Relaxed structures: P63/mmc BN(0001) on Fd-3m C(111)

1 cell of BN(0001) on 1 of C(111), with [2-1-10] along [10-1]; the film is strained by +0.6% and +0.6% in the plane and +0.5% along its normal. The learned potential PET-MAD placed the film on the substrate, for up to three pairs of terminations. DFT then relaxed up to 6 Å on each side of the interface, with the rest of the substrate held and the rest of the film rigid, and the same atoms of each slab alone.

The slab of Fd-3m C(111) alone (14 C and 1 H atoms), relaxed in r2SCAN+rVV10:
15
Lattice="2.5165 0 0 -1.2582 2.1793 0 0 0 28" pbc="T T F"
H 1.26 0.726 7.024
C 1.259 0.726 8.124
C 0.001 1.452 8.608
C 0 1.452 10.15
C -1.258 2.179 10.662
C 0 0 12.2
C 1.258 0.726 12.713
C 1.258 0.726 14.255
C 0 1.453 14.768
C 0 1.453 16.309
C 0 0 16.823
C 0 0 18.379
C 1.259 0.726 18.863
C 1.257 0.728 20.548
C -0.001 1.454 20.816

The strained slab of P63/mmc BN(0001) alone (6 B and 6 N atoms), relaxed in r2SCAN+rVV10:
12
Lattice="2.5165 0 0 -1.2582 2.1793 0 0 0 30.24" pbc="T T F"
B -0.224 1.401 6.779
N 1.034 2.127 6.779
N -0.227 1.395 10.122
B 1.031 2.121 10.122
B -0.234 1.401 13.498
N 1.025 2.128 13.498
N -0.234 1.401 16.75
B 1.025 2.128 16.75
B -0.242 1.391 20.136
N 1.015 2.118 20.136
N -0.216 1.403 23.461
B 1.042 2.129 23.46
